Relaxed structures from a DFT study of these cases:
- H2 adsorbed on a full inhibitor layer of butanethiol (bound by BuSH → C4H9* + S* + ½ H2; 2.7 per nm²) on bare W(110)
- the reaction C4H9* + H2 → C4H10 + H* at a full inhibitor layer of butanethiol (bound by BuSH → C4H9* + S* + ½ H2; 2.7 per nm²) on bare W(110)

They can include metastable forms and reference structures, such as a clean host or a free molecule. Learned potentials proposed many of the starting structures, and made any amorphous part.

A slab (C16H38S4W84), relaxed in r2SCAN+rVV10 with the first 42 atoms held:
142
Lattice="12.9382 0 0 -5.9863 11.47 0 0 0 27.5" pbc="T T F"
W 3.862 0.273 6
W 11.586 0.819 6
W 6.373 1.365 6
W 1.159 1.912 6
W 8.883 2.458 6
W 3.669 3.004 6
W -1.545 3.55 6
W 6.179 4.096 6
W 0.965 4.643 6
W 8.69 5.189 6
W 3.476 5.735 6
W -1.738 6.281 6
W 5.986 6.827 6
W 0.772 7.374 6
W 8.497 7.92 6
W 3.283 8.466 6
W -1.931 9.012 6
W 5.793 9.558 6
W 0.579 10.104 6
W -4.635 10.651 6
W 3.09 11.197 6
W 0 0 8.235
W 7.724 0.546 8.235
W 2.51 1.092 8.235
W 10.235 1.639 8.235
W 5.021 2.185 8.235
W -0.193 2.731 8.235
W 7.531 3.277 8.235
W 2.317 3.823 8.235
W 10.042 4.37 8.235
W 4.828 4.916 8.235
W -0.386 5.462 8.235
W 7.338 6.008 8.235
W 2.124 6.554 8.235
W -3.09 7.101 8.235
W 4.635 7.647 8.235
W -0.579 8.193 8.235
W 7.145 8.739 8.235
W 1.931 9.285 8.235
W -3.283 9.832 8.235
W 4.441 10.378 8.235
W -0.772 10.924 8.235
W -1.536 3.537 10.412
W 0.574 10.113 10.445
W 3.87 0.267 10.471
W 11.588 0.82 10.472
W 6.368 1.364 10.468
W 1.163 1.906 10.477
W 8.883 2.451 10.478
W 3.671 2.985 10.495
W 6.186 4.108 10.493
W 0.977 4.636 10.462
W 8.704 5.194 10.465
W 3.473 5.752 10.496
W -1.742 6.283 10.492
W 5.968 6.834 10.464
W 0.769 7.369 10.481
W 8.483 7.916 10.482
W 3.268 8.472 10.46
W -1.945 9.004 10.492
W 5.784 9.557 10.474
W -4.628 10.658 10.496
W 3.09 11.202 10.472
W 7.788 0.515 12.646
W -0.197 2.739 12.621
W 7.549 3.238 12.634
W 10.056 4.314 12.596
W -0.429 5.45 12.637
W 7.138 8.751 12.636
W 1.914 9.244 12.604
W 4.457 10.406 12.635
W -0.779 10.925 12.62
W 2.578 1.085 12.694
W 10.277 1.625 12.697
W 5.083 2.204 12.724
W 2.344 3.872 12.65
W 4.781 4.878 12.651
W 7.332 6.058 12.692
W 2.093 6.56 12.711
W -3.117 7.101 12.715
W 4.625 7.703 12.725
W -0.591 8.263 12.654
W -3.339 9.791 12.735
W -5.948 11.447 12.671
C 9.478 0.355 14.39
C 4.379 0.89 14.396
S 1.394 2.459 14.406
S 8.521 4.687 14.384
S 5.649 6.257 14.433
S -1.39 6.822 14.416
C 2.717 7.925 14.432
C -5.084 9.956 14.429
H 10.589 2.298 14.592
H 5.518 2.82 14.613
H 1.636 5.943 14.573
H 2.238 8.936 14.644
H 8.381 0.217 14.651
H 3.312 0.734 14.687
H -2.823 9.842 14.711
H 3.957 10.845 14.711
H -5.666 10.889 14.704
H -1.12 11.379 14.689
H 3.747 8.059 14.823
H 7.185 9.142 14.811
C 10.042 1.497 15.223
C 4.941 2.023 15.237
C 1.975 6.857 15.216
C -3.815 9.943 15.282
H 1.009 7.254 15.537
H 9.218 2.086 15.637
H 4.12 2.607 15.662
H 11.88 0.582 15.821
H 6.754 1.052 15.807
H -3.864 7.861 15.808
H -3.706 10.913 15.777
H 3.601 5.692 16.004
C 11.055 1.125 16.294
C 5.94 1.594 16.303
H -0.901 3.053 16.308
C -3.775 8.825 16.319
H 6.988 3.484 16.44
C 2.714 6.207 16.38
H 1.481 4.43 16.473
H -1.619 8.806 16.519
H 5.43 8.574 16.562
H 10.579 0.434 16.999
H 5.442 0.877 16.965
C 11.579 2.358 17.017
H 3.066 7.002 17.047
H -4.657 8.928 16.96
H 5.339 9.158 17.015
C 6.482 2.772 17.096
C 1.815 5.236 17.131
C -2.505 8.878 17.155
H 10.769 2.886 17.525
H 0.925 5.74 17.518
H 5.675 3.305 17.605
H -2.445 9.814 17.717
H -0.606 2.095 17.761
H 7.197 2.444 17.854
H -2.468 8.053 17.868
H 2.34 4.783 17.974

A slab (C16H38S4W84), relaxed in r2SCAN+rVV10 with the first 42 atoms held:
142
Lattice="12.9382 0 0 -5.9863 11.47 0 0 0 27.5" pbc="T T F"
W 3.862 0.273 6
W 11.586 0.819 6
W 6.373 1.365 6
W 1.159 1.912 6
W 8.883 2.458 6
W 3.669 3.004 6
W -1.545 3.55 6
W 6.179 4.096 6
W 0.965 4.643 6
W 8.69 5.189 6
W 3.476 5.735 6
W -1.738 6.281 6
W 5.986 6.827 6
W 0.772 7.374 6
W 8.497 7.92 6
W 3.283 8.466 6
W -1.931 9.012 6
W 5.793 9.558 6
W 0.579 10.104 6
W -4.635 10.651 6
W 3.09 11.197 6
W 0 0 8.235
W 7.724 0.546 8.235
W 2.51 1.092 8.235
W 10.235 1.639 8.235
W 5.021 2.185 8.235
W -0.193 2.731 8.235
W 7.531 3.277 8.235
W 2.317 3.823 8.235
W 10.042 4.37 8.235
W 4.828 4.916 8.235
W -0.386 5.462 8.235
W 7.338 6.008 8.235
W 2.124 6.554 8.235
W -3.09 7.101 8.235
W 4.635 7.647 8.235
W -0.579 8.193 8.235
W 7.145 8.739 8.235
W 1.931 9.285 8.235
W -3.283 9.832 8.235
W 4.441 10.378 8.235
W -0.772 10.924 8.235
W -1.536 3.537 10.412
W 0.574 10.114 10.445
W 3.87 0.267 10.471
W 11.587 0.821 10.473
W 6.367 1.364 10.467
W 1.163 1.906 10.477
W 8.883 2.451 10.477
W 3.671 2.986 10.495
W 6.186 4.108 10.493
W 0.977 4.636 10.463
W 8.705 5.194 10.465
W 3.473 5.752 10.497
W -1.742 6.283 10.493
W 5.969 6.834 10.464
W 0.769 7.369 10.481
W 8.483 7.916 10.482
W 3.268 8.472 10.459
W -1.945 9.004 10.492
W 5.785 9.556 10.473
W -4.628 10.659 10.495
W 3.089 11.202 10.471
W 7.788 0.517 12.644
W -0.196 2.739 12.622
W 7.55 3.238 12.635
W 10.057 4.311 12.598
W -0.429 5.45 12.637
W 7.137 8.751 12.637
W 1.913 9.244 12.603
W 4.456 10.405 12.634
W -0.78 10.926 12.62
W 2.577 1.087 12.696
W 10.282 1.622 12.696
W 5.083 2.204 12.724
W 2.344 3.872 12.651
W 4.782 4.88 12.651
W 7.332 6.058 12.691
W 2.094 6.56 12.712
W -3.118 7.099 12.716
W 4.625 7.703 12.725
W -0.591 8.263 12.654
W -3.339 9.792 12.736
W -5.948 11.445 12.668
C 9.466 0.354 14.38
C 4.382 0.893 14.399
S 1.39 2.461 14.41
S 8.524 4.689 14.384
S 5.65 6.257 14.433
S -1.389 6.824 14.415
C 2.718 7.929 14.431
C -5.083 9.961 14.428
H 8.369 0.231 14.65
H 10.685 2.222 14.615
H 5.522 2.822 14.612
H 1.651 5.941 14.58
H 2.238 8.939 14.642
H 3.315 0.737 14.69
H -2.82 9.846 14.707
H 3.93 10.829 14.684
H -5.66 10.898 14.7
H -1.116 11.382 14.692
H 3.749 8.066 14.821
H 7.185 9.15 14.812
C 10.07 1.465 15.23
C 4.943 2.027 15.237
C 1.981 6.861 15.218
C -3.812 9.947 15.279
H 1.012 7.255 15.536
H 9.271 2.094 15.634
H 4.121 2.613 15.657
H 6.758 1.064 15.823
H -3.861 7.866 15.807
H -3.701 10.918 15.773
H 11.744 0.303 15.883
H 3.614 5.712 16.014
C 11.012 0.986 16.327
C 5.937 1.604 16.31
C -3.77 8.83 16.317
H 6.982 3.496 16.449
C 2.724 6.224 16.386
H 1.494 4.445 16.492
H -1.613 8.811 16.509
H 5.535 8.411 16.569
H 11.578 1.838 16.715
H 5.437 0.887 16.972
H 3.071 7.026 17.048
H -4.649 8.935 16.962
H 5.432 9.002 17.012
C 6.467 2.788 17.103
C 1.83 5.254 17.146
C -2.496 8.884 17.148
H 3.696 10.911 17.082
C 10.252 0.297 17.453
H 0.942 5.758 17.536
H 5.652 3.325 17.596
H -2.434 9.82 17.71
H 9.547 0.986 17.924
H 7.17 2.467 17.874
H -2.457 8.06 17.862
H 2.361 4.806 17.988
H 4.946 11.404 18.225

A slab (C16H36S4W84), relaxed in r2SCAN+rVV10 with the first 42 atoms held:
140
Lattice="12.9382 0 0 -5.9863 11.47 0 0 0 27.5" pbc="T T F"
W 3.862 0.273 6
W 11.586 0.819 6
W 6.373 1.365 6
W 1.159 1.912 6
W 8.883 2.458 6
W 3.669 3.004 6
W -1.545 3.55 6
W 6.179 4.096 6
W 0.965 4.643 6
W 8.69 5.189 6
W 3.476 5.735 6
W -1.738 6.281 6
W 5.986 6.827 6
W 0.772 7.374 6
W 8.497 7.92 6
W 3.283 8.466 6
W -1.931 9.012 6
W 5.793 9.558 6
W 0.579 10.104 6
W -4.635 10.651 6
W 3.09 11.197 6
W 0 0 8.235
W 7.724 0.546 8.235
W 2.51 1.092 8.235
W 10.235 1.639 8.235
W 5.021 2.185 8.235
W -0.193 2.731 8.235
W 7.531 3.277 8.235
W 2.317 3.823 8.235
W 10.042 4.37 8.235
W 4.828 4.916 8.235
W -0.386 5.462 8.235
W 7.338 6.008 8.235
W 2.124 6.554 8.235
W -3.09 7.101 8.235
W 4.635 7.647 8.235
W -0.579 8.193 8.235
W 7.145 8.739 8.235
W 1.931 9.285 8.235
W -3.283 9.832 8.235
W 4.441 10.378 8.235
W -0.772 10.924 8.235
W -1.54 3.544 10.43
W 3.867 0.269 10.471
W 11.583 0.821 10.474
W 6.365 1.357 10.466
W 1.161 1.911 10.482
W 8.89 2.451 10.482
W 3.67 2.986 10.497
W 6.19 4.104 10.492
W 0.983 4.637 10.462
W 8.703 5.189 10.47
W 3.474 5.735 10.481
W -1.737 6.279 10.481
W 5.97 6.834 10.468
W 0.768 7.367 10.484
W 8.478 7.921 10.466
W 3.264 8.475 10.458
W -1.943 9.011 10.484
W 5.786 9.565 10.462
W 0.575 10.106 10.46
W -4.631 10.661 10.491
W 3.086 11.197 10.477
W 7.78 0.501 12.648
W -0.194 2.729 12.629
W 7.54 3.209 12.63
W 10.051 4.341 12.641
W -0.387 5.46 12.638
W 4.657 7.698 12.628
W 7.15 8.744 12.626
W 4.439 10.366 12.633
W -0.791 10.92 12.628
W 2.566 1.091 12.701
W 10.282 1.623 12.7
W 5.075 2.204 12.72
W 2.34 3.912 12.664
W 4.778 4.89 12.653
W 7.387 6.03 12.704
W 2.077 6.584 12.712
W -3.119 7.131 12.661
W -0.616 8.249 12.659
W 1.917 9.206 12.656
W -3.338 9.803 12.724
W -5.962 11.443 12.663
C 9.477 0.332 14.376
C 4.367 0.899 14.397
S 1.407 2.491 14.408
S 8.43 4.559 14.417
S 5.629 6.333 14.398
S -1.502 6.723 14.385
C -5.11 9.954 14.431
H 8.375 0.196 14.638
H 10.581 2.281 14.595
H 5.514 2.824 14.613
H 2.273 8.987 14.641
H 3.302 0.74 14.696
C 2.332 7.841 14.66
H -2.847 9.851 14.709
H 3.948 10.818 14.701
H -5.68 10.896 14.696
H -1.127 11.389 14.691
H 7.157 9.15 14.823
H 3.378 7.729 14.976
C 10.038 1.467 15.218
C 4.926 2.034 15.236
C -3.837 9.942 15.282
H 0.968 5.434 15.433
H 9.213 2.05 15.64
H 4.104 2.626 15.648
H 0.422 7.849 15.665
H 11.883 0.559 15.803
H 6.743 1.082 15.836
H 3.409 5.4 15.816
H -3.889 7.856 15.781
H -3.729 10.907 15.787
C 1.434 7.492 15.864
C 11.054 1.089 16.283
C 5.908 1.604 16.318
H -0.899 3.017 16.326
C 1.38 6.021 16.264
C -3.792 8.812 16.305
H 6.924 3.507 16.519
H -1.634 8.786 16.484
C 2.724 5.433 16.667
H 1.801 8.064 16.73
H 10.584 0.385 16.979
H 5.404 0.869 16.955
C 11.57 2.317 17.021
H 2.606 4.409 17.03
H 8.269 8.91 16.955
C 6.408 2.777 17.146
H 0.667 5.923 17.091
C -2.514 8.849 17.129
H 10.754 2.841 17.524
H 3.198 6.022 17.458
H 5.577 3.29 17.637
H -2.446 9.776 17.706
H -0.625 2.046 17.773
H -2.471 8.013 17.828
H 7.102 2.445 17.92

A slab (C12H28S4W84), relaxed in r2SCAN+rVV10 with the first 42 atoms held:
128
Lattice="12.9382 0 0 -5.9863 11.47 0 0 0 27.5" pbc="T T F"
W 3.862 0.273 6
W 11.586 0.819 6
W 6.373 1.365 6
W 1.159 1.912 6
W 8.883 2.458 6
W 3.669 3.004 6
W -1.545 3.55 6
W 6.179 4.096 6
W 0.965 4.643 6
W 8.69 5.189 6
W 3.476 5.735 6
W -1.738 6.281 6
W 5.986 6.827 6
W 0.772 7.374 6
W 8.497 7.92 6
W 3.283 8.466 6
W -1.931 9.012 6
W 5.793 9.558 6
W 0.579 10.104 6
W -4.635 10.651 6
W 3.09 11.197 6
W 0 0 8.235
W 7.724 0.546 8.235
W 2.51 1.092 8.235
W 10.235 1.639 8.235
W 5.021 2.185 8.235
W -0.193 2.731 8.235
W 7.531 3.277 8.235
W 2.317 3.823 8.235
W 10.042 4.37 8.235
W 4.828 4.916 8.235
W -0.386 5.462 8.235
W 7.338 6.008 8.235
W 2.124 6.554 8.235
W -3.09 7.101 8.235
W 4.635 7.647 8.235
W -0.579 8.193 8.235
W 7.145 8.739 8.235
W 1.931 9.285 8.235
W -3.283 9.832 8.235
W 4.441 10.378 8.235
W -0.772 10.924 8.235
W -1.543 3.544 10.412
W 3.27 8.482 10.446
W 3.874 0.263 10.464
W 11.589 0.819 10.478
W 6.366 1.364 10.466
W 1.159 1.903 10.471
W 8.88 2.454 10.478
W 3.667 2.984 10.495
W 6.184 4.108 10.491
W 0.97 4.623 10.461
W 8.699 5.194 10.467
W 3.468 5.739 10.496
W -1.74 6.283 10.496
W 5.97 6.837 10.462
W 0.767 7.357 10.478
W 8.485 7.919 10.48
W -1.941 9.002 10.494
W 5.79 9.568 10.476
W 0.582 10.1 10.455
W -4.629 10.658 10.504
W 3.096 11.212 10.47
W 7.775 0.524 12.643
W -0.212 2.745 12.611
W 7.532 3.238 12.639
W 10.044 4.327 12.602
W 2.101 6.557 12.638
W 7.152 8.753 12.634
W 1.916 9.223 12.583
W 4.424 10.376 12.648
W -0.776 10.918 12.627
W 2.592 1.079 12.682
W 10.265 1.622 12.698
W 5.073 2.203 12.722
W 2.307 3.851 12.683
W 4.773 4.901 12.675
W -0.411 5.434 12.669
W 7.336 6.057 12.693
W -3.102 7.108 12.719
W 4.627 7.717 12.661
W -0.556 8.248 12.678
W -3.327 9.782 12.734
W -5.939 11.459 12.692
H 3.058 5.146 13.81
C 9.454 0.338 14.378
C 4.372 0.882 14.392
S 1.308 2.318 14.404
S 8.482 4.658 14.395
S 5.596 6.364 14.428
S -1.38 6.817 14.427
C -5.107 9.939 14.456
H 8.349 0.208 14.63
H 10.564 2.281 14.595
H 5.508 2.811 14.619
H 3.307 0.719 14.682
H -2.839 9.846 14.719
H 3.913 10.824 14.712
H 7.248 10.866 14.732
H -1.124 11.372 14.687
H 7.169 9.13 14.848
C 10.013 1.474 15.22
C 4.93 2.013 15.237
C -3.827 9.939 15.295
H 9.19 2.062 15.636
H 4.107 2.597 15.658
H 11.852 0.558 15.814
H 6.738 1.037 15.815
H -3.853 7.857 15.821
H -3.721 10.91 15.788
C 11.022 1.091 16.291
C 5.921 1.577 16.307
H -0.935 3.02 16.345
C -3.77 8.822 16.331
H 6.971 3.464 16.469
H -1.611 8.826 16.522
H 10.545 0.386 16.981
H 5.418 0.855 16.96
C 11.538 2.313 17.036
H -4.65 8.916 16.977
C 6.458 2.748 17.115
C -2.496 8.887 17.16
H 10.722 2.832 17.545
H 5.648 3.279 17.62
H -2.445 9.822 17.725
H -0.655 2.038 17.784
H 7.164 2.411 17.876
H -2.447 8.062 17.872

A slab (C12H28S4W84), relaxed in r2SCAN+rVV10 with the first 42 atoms held:
128
Lattice="12.9382 0 0 -5.9863 11.47 0 0 0 27.5" pbc="T T F"
W 3.862 0.273 6
W 11.586 0.819 6
W 6.373 1.365 6
W 1.159 1.912 6
W 8.883 2.458 6
W 3.669 3.004 6
W -1.545 3.55 6
W 6.179 4.096 6
W 0.965 4.643 6
W 8.69 5.189 6
W 3.476 5.735 6
W -1.738 6.281 6
W 5.986 6.827 6
W 0.772 7.374 6
W 8.497 7.92 6
W 3.283 8.466 6
W -1.931 9.012 6
W 5.793 9.558 6
W 0.579 10.104 6
W -4.635 10.651 6
W 3.09 11.197 6
W 0 0 8.235
W 7.724 0.546 8.235
W 2.51 1.092 8.235
W 10.235 1.639 8.235
W 5.021 2.185 8.235
W -0.193 2.731 8.235
W 7.531 3.277 8.235
W 2.317 3.823 8.235
W 10.042 4.37 8.235
W 4.828 4.916 8.235
W -0.386 5.462 8.235
W 7.338 6.008 8.235
W 2.124 6.554 8.235
W -3.09 7.101 8.235
W 4.635 7.647 8.235
W -0.579 8.193 8.235
W 7.145 8.739 8.235
W 1.931 9.285 8.235
W -3.283 9.832 8.235
W 4.441 10.378 8.235
W -0.772 10.924 8.235
W -1.545 3.547 10.408
W 3.271 8.482 10.448
W 3.877 0.261 10.461
W 11.591 0.82 10.481
W 6.367 1.364 10.466
W 1.159 1.901 10.467
W 8.879 2.454 10.477
W 3.666 2.985 10.494
W 6.183 4.109 10.492
W 0.972 4.623 10.461
W 8.697 5.196 10.467
W 3.467 5.736 10.498
W -1.741 6.285 10.495
W 5.968 6.836 10.463
W 0.768 7.356 10.478
W 8.485 7.92 10.48
W -1.94 9.002 10.494
W 5.791 9.571 10.478
W 0.585 10.1 10.455
W -4.63 10.66 10.508
W 3.098 11.212 10.471
W 7.776 0.523 12.643
W -0.222 2.758 12.6
W 7.533 3.24 12.639
W 10.042 4.327 12.601
W 2.102 6.553 12.639
W 7.154 8.755 12.631
W 1.918 9.22 12.583
W 4.431 10.38 12.65
W -0.771 10.917 12.627
W 0.062 0.009 12.714
W 2.61 1.074 12.67
W 10.261 1.625 12.696
W 5.074 2.203 12.723
W 2.299 3.836 12.685
W 4.767 4.898 12.676
W -0.412 5.436 12.669
W 7.333 6.059 12.694
W -3.102 7.107 12.719
W 4.628 7.718 12.663
W -0.554 8.247 12.678
W -3.323 9.783 12.736
H 3.046 5.135 13.815
C 9.452 0.34 14.376
C 4.38 0.883 14.399
S 1.249 2.207 14.39
S 8.486 4.666 14.395
S 5.591 6.357 14.429
S -1.378 6.82 14.428
C -5.099 9.927 14.455
H 8.348 0.207 14.629
H 10.564 2.279 14.6
H 5.518 2.811 14.62
H 3.319 0.716 14.691
H -2.831 9.845 14.721
H 3.912 10.825 14.71
H 7.244 10.844 14.739
H -1.11 11.374 14.688
H 7.184 9.109 14.839
C 10.009 1.475 15.222
C 4.939 2.016 15.24
C -3.82 9.936 15.295
H 9.184 2.063 15.634
H 4.117 2.602 15.66
H 11.838 0.546 15.827
H 6.75 1.044 15.819
H -3.84 7.856 15.831
H -3.721 10.91 15.785
C 11.01 1.086 16.298
C 5.931 1.582 16.311
C -3.76 8.824 16.337
H -0.932 3.008 16.358
H 6.977 3.472 16.474
H -1.602 8.83 16.53
H 10.524 0.385 16.986
H 5.429 0.859 16.963
C 11.53 2.306 17.046
H -4.641 8.918 16.981
C 6.464 2.754 17.119
C -2.487 8.897 17.166
H 10.714 2.832 17.547
H 5.652 3.283 17.623
H -2.437 9.837 17.722
H -0.672 2.025 17.8
H 7.169 2.419 17.881
H -2.438 8.078 17.885
